Relaxed structures from a DFT study of Te at the Σ5 (310)[001] symmetric tilt grain boundary in fcc Ag

They can include metastable forms and reference structures, such as a clean host or a free molecule. Learned potentials proposed many of the starting structures, and made any amorphous part.

A slab (Ag159Te), relaxed in r2SCAN with the first 24 atoms held:
160
Lattice="8.2101 6.4907 0 -8.2101 6.4907 0 0 0 38.35" pbc="T T F"
Ag -5.134 4.865 18.027
Ag -1.029 4.865 18.027
Ag 3.076 4.865 18.027
Ag -1.029 11.356 18.027
Ag -7.186 6.85 18.503
Ag -3.081 6.85 18.503
Ag 1.024 6.85 18.503
Ag 5.129 6.85 18.503
Ag -1.029 2.144 19.806
Ag -3.081 4.26 19.82
Ag 1.024 4.26 19.82
Ag 5.129 4.26 19.82
Ag -5.134 8.636 19.806
Ag -1.029 8.635 19.806
Ag 3.076 8.635 19.806
Ag 1.024 10.751 19.82
Ag -7.186 6.856 21.146
Ag -3.081 6.855 21.146
Ag 1.024 6.855 21.146
Ag 5.129 6.855 21.146
Ag -5.134 4.872 21.617
Ag -1.029 4.872 21.617
Ag 3.076 4.873 21.617
Ag -1.029 11.363 21.617
Ag -1.03 2.32 6.486
Ag -5.161 8.773 6.495
Ag -1.001 8.774 6.494
Ag 3.074 8.81 6.488
Ag -3.083 4.218 7.047
Ag 1.025 4.218 7.059
Ag 1.021 10.709 7.061
Ag -5.124 6.147 7.6
Ag -1.041 6.146 7.598
Ag 3.058 6.155 7.628
Ag 7.198 6.156 7.629
Ag 1.027 1.581 8.248
Ag -3.082 8.092 8.225
Ag 1.018 8.07 8.249
Ag 5.127 8.055 8.232
Ag 3.12 3.598 8.914
Ag -1.075 10.089 8.915
Ag -1.038 3.594 8.956
Ag 3.083 10.086 8.956
Ag 5.128 5.512 9.532
Ag -3.081 5.54 9.587
Ag 1.026 5.53 9.583
Ag 1.02 12.022 9.584
Ag -1.039 0.982 10.211
Ag -5.133 7.479 10.21
Ag -1.032 7.479 10.211
Ag 3.085 7.473 10.211
Ag -3.081 2.919 10.877
Ag 1.024 2.914 10.865
Ag -3.082 9.409 10.856
Ag 1.024 9.407 10.865
Ag -5.136 4.872 11.522
Ag -1.026 4.873 11.521
Ag 3.084 4.861 11.506
Ag -1.036 11.352 11.507
Ag -7.191 6.817 12.164
Ag -3.08 6.821 12.171
Ag 1.028 6.818 12.166
Ag 5.128 6.812 12.165
Ag -1.029 2.271 12.82
Ag -5.132 8.763 12.816
Ag -1.028 8.763 12.817
Ag 3.08 8.762 12.818
Ag -3.081 4.222 13.467
Ag 1.027 4.216 13.461
Ag 5.131 4.211 13.465
Ag 1.023 10.706 13.46
Ag -5.135 6.17 14.114
Ag -1.024 6.17 14.113
Ag 3.08 6.166 14.105
Ag 7.181 6.165 14.105
Ag 1.024 1.628 14.769
Ag -3.08 8.118 14.773
Ag 1.026 8.118 14.768
Ag 5.131 8.118 14.774
Ag -1.028 3.576 15.416
Ag 3.076 3.576 15.417
Ag -1.028 10.067 15.418
Ag 3.076 10.068 15.418
Ag -3.081 5.499 16.046
Ag 1.026 5.499 16.043
Ag 5.128 5.498 16.044
Ag 1.023 11.989 16.044
Ag -1.028 1.009 16.703
Ag -5.134 7.503 16.705
Ag -1.028 7.502 16.705
Ag 3.076 7.5 16.703
Ag -3.082 2.916 17.394
Ag 1.022 2.917 17.392
Ag -3.081 9.407 17.393
Ag 1.025 9.406 17.391
Ag -3.084 2.922 22.243
Ag 1.026 2.925 22.245
Ag -3.082 9.416 22.246
Ag 1.019 9.416 22.244
Ag -1.03 1.022 22.936
Ag -5.133 7.509 22.932
Ag -1.03 7.508 22.935
Ag 3.075 7.512 22.936
Ag -3.082 5.504 23.605
Ag 1.022 5.504 23.603
Ag 5.13 5.506 23.606
Ag 1.025 11.994 23.602
Ag -1.03 3.583 24.224
Ag 3.079 3.583 24.23
Ag -1.031 10.071 24.233
Ag 3.078 10.073 24.227
Ag 1.025 1.635 24.861
Ag -3.081 8.126 24.869
Ag 1.021 8.127 24.862
Ag 5.129 8.131 24.876
Ag -5.134 6.176 25.537
Ag -1.031 6.175 25.534
Ag 3.074 6.182 25.526
Ag 7.182 6.18 25.525
Ag -3.083 4.222 26.187
Ag 1.022 4.224 26.18
Ag 5.125 4.23 26.189
Ag 1.021 10.716 26.18
Ag -1.014 2.286 26.831
Ag -5.138 8.764 26.826
Ag -1.032 8.764 26.826
Ag 3.058 8.776 26.829
Ag -7.187 6.823 27.47
Ag -3.086 6.811 27.481
Ag 1.017 6.822 27.472
Ag 5.126 6.837 27.468
Ag -5.143 4.88 28.141
Ag -1.027 4.881 28.143
Ag 3.067 4.88 28.132
Ag -1.027 11.371 28.132
Ag -3.084 2.97 28.77
Ag 1.049 2.952 28.787
Ag -3.085 9.417 28.764
Ag 0.991 9.441 28.789
Ag -1.033 1.005 29.397
Ag -5.124 7.488 29.409
Ag -1.047 7.489 29.41
Ag 3.073 7.496 29.399
Ag 5.125 5.516 30.005
Ag -3.084 5.5 30.146
Ag 1.04 5.476 30.115
Ag 1.002 11.968 30.113
Ag 3.022 3.517 30.802
Ag -1.014 3.57 30.753
Ag -0.981 10.007 30.802
Ag 3.054 10.061 30.755
Ag 0.965 1.586 31.309
Ag 1.075 8.075 31.312
Ag 5.125 8.187 31.289
Ag -3.085 8.108 31.417
Ag -5.167 6.216 31.876
Ag -1.002 6.216 31.877
Ag 3.118 6.211 31.915
Ag 7.132 6.213 31.914
Te 5.128 4.268 32.733

A slab (Ag159Te), relaxed in r2SCAN with the first 24 atoms held:
160
Lattice="8.2101 6.4907 0 -8.2101 6.4907 0 0 0 38.35" pbc="T T F"
Ag -5.134 4.865 18.027
Ag -1.029 4.865 18.027
Ag 3.076 4.865 18.027
Ag -1.029 11.356 18.027
Ag -7.186 6.85 18.503
Ag -3.081 6.85 18.503
Ag 1.024 6.85 18.503
Ag 5.129 6.85 18.503
Ag -1.029 2.144 19.806
Ag -3.081 4.26 19.82
Ag 1.024 4.26 19.82
Ag 5.129 4.26 19.82
Ag -5.134 8.636 19.806
Ag -1.029 8.635 19.806
Ag 3.076 8.635 19.806
Ag 1.024 10.751 19.82
Ag -7.186 6.856 21.146
Ag -3.081 6.855 21.146
Ag 1.024 6.855 21.146
Ag 5.129 6.855 21.146
Ag -5.134 4.872 21.617
Ag -1.029 4.872 21.617
Ag 3.076 4.873 21.617
Ag -1.029 11.363 21.617
Te 5.128 4.419 6.377
Ag -1.057 2.329 6.472
Ag -5.111 8.845 6.505
Ag -1.052 8.848 6.506
Ag 3.102 8.821 6.474
Ag -3.082 4.248 7.043
Ag 0.985 4.222 7.052
Ag 1.06 10.711 7.056
Ag 3.08 6.142 7.56
Ag 7.175 6.142 7.557
Ag -5.129 6.173 7.591
Ag -1.035 6.174 7.589
Ag 1.016 1.555 8.186
Ag 1.029 8.044 8.185
Ag -3.082 8.076 8.278
Ag 5.128 8.091 8.256
Ag -1.033 3.595 8.951
Ag 3.064 3.583 8.977
Ag -1.019 10.074 8.979
Ag 3.078 10.086 8.952
Ag -3.082 5.54 9.584
Ag 1.036 5.536 9.573
Ag 5.128 5.498 9.552
Ag 1.011 12.027 9.575
Ag -1.033 0.968 10.182
Ag -5.147 7.475 10.211
Ag -1.019 7.476 10.21
Ag 3.08 7.457 10.183
Ag -3.079 2.921 10.875
Ag 1.011 2.907 10.867
Ag -3.083 9.403 10.884
Ag 1.036 9.399 10.866
Ag -5.137 4.871 11.516
Ag -1.023 4.871 11.516
Ag 3.08 4.864 11.523
Ag -1.033 11.357 11.524
Ag 5.127 6.812 12.147
Ag -7.188 6.813 12.165
Ag -3.081 6.815 12.175
Ag 1.027 6.815 12.166
Ag -1.027 2.265 12.809
Ag -5.138 8.761 12.824
Ag -1.026 8.761 12.826
Ag 3.076 8.758 12.809
Ag -3.081 4.216 13.465
Ag 1.024 4.216 13.469
Ag 5.129 4.215 13.479
Ag 1.025 10.705 13.466
Ag -5.135 6.167 14.112
Ag -1.026 6.166 14.112
Ag 3.079 6.17 14.106
Ag 7.181 6.166 14.106
Ag 1.02 1.625 14.773
Ag -3.08 8.118 14.775
Ag 1.029 8.114 14.772
Ag 5.13 8.112 14.759
Ag -1.033 3.573 15.412
Ag 3.073 3.576 15.421
Ag -1.023 10.066 15.419
Ag 3.079 10.063 15.413
Ag -3.083 5.498 16.046
Ag 1.024 5.498 16.045
Ag 5.129 5.498 16.046
Ag 1.025 11.989 16.047
Ag -1.031 1.009 16.702
Ag -5.134 7.502 16.704
Ag -1.028 7.503 16.705
Ag 3.077 7.502 16.706
Ag -3.081 2.917 17.392
Ag 1.02 2.915 17.392
Ag -3.08 9.407 17.394
Ag 1.027 9.408 17.393
Ag -3.083 2.925 22.246
Ag 1.022 2.925 22.244
Ag -3.082 9.415 22.244
Ag 1.023 9.414 22.245
Ag -1.03 1.02 22.931
Ag -5.134 7.511 22.931
Ag -1.029 7.511 22.931
Ag 3.076 7.51 22.932
Ag -3.08 5.504 23.605
Ag 1.024 5.503 23.604
Ag 5.129 5.502 23.604
Ag 1.025 11.993 23.603
Ag -1.027 3.581 24.229
Ag 3.077 3.581 24.227
Ag -1.028 10.072 24.227
Ag 3.078 10.072 24.229
Ag 1.024 1.634 24.863
Ag -3.08 8.126 24.864
Ag 1.025 8.124 24.864
Ag 5.13 8.124 24.865
Ag -5.134 6.178 25.531
Ag -1.028 6.178 25.53
Ag 3.077 6.177 25.531
Ag 7.182 6.177 25.53
Ag -3.083 4.224 26.187
Ag 1.023 4.225 26.186
Ag 5.127 4.225 26.186
Ag 1.021 10.715 26.185
Ag -1.031 2.278 26.824
Ag -5.137 8.769 26.823
Ag -1.031 8.769 26.824
Ag 3.074 8.769 26.824
Ag -7.19 6.821 27.477
Ag -3.084 6.821 27.476
Ag 1.021 6.821 27.476
Ag 5.125 6.821 27.478
Ag -5.138 4.886 28.139
Ag -1.032 4.887 28.139
Ag 3.073 4.887 28.14
Ag -1.033 11.377 28.14
Ag 1.02 2.95 28.769
Ag -3.085 2.95 28.77
Ag -3.085 9.44 28.769
Ag 1.02 9.44 28.77
Ag -1.033 1.002 29.397
Ag -5.138 7.492 29.396
Ag -1.032 7.492 29.397
Ag 3.072 7.492 29.398
Ag -3.085 5.469 30.123
Ag 1.02 5.469 30.124
Ag 5.125 5.468 30.126
Ag 1.02 11.959 30.124
Ag -1.033 3.56 30.76
Ag 3.071 3.56 30.761
Ag -1.034 10.05 30.761
Ag 3.072 10.05 30.762
Ag 1.02 1.634 31.3
Ag -3.085 8.125 31.3
Ag 1.02 8.126 31.302
Ag 5.125 8.125 31.301
Ag -5.138 6.228 31.871
Ag -1.032 6.229 31.871
Ag 3.071 6.228 31.872
Ag 7.178 6.228 31.871
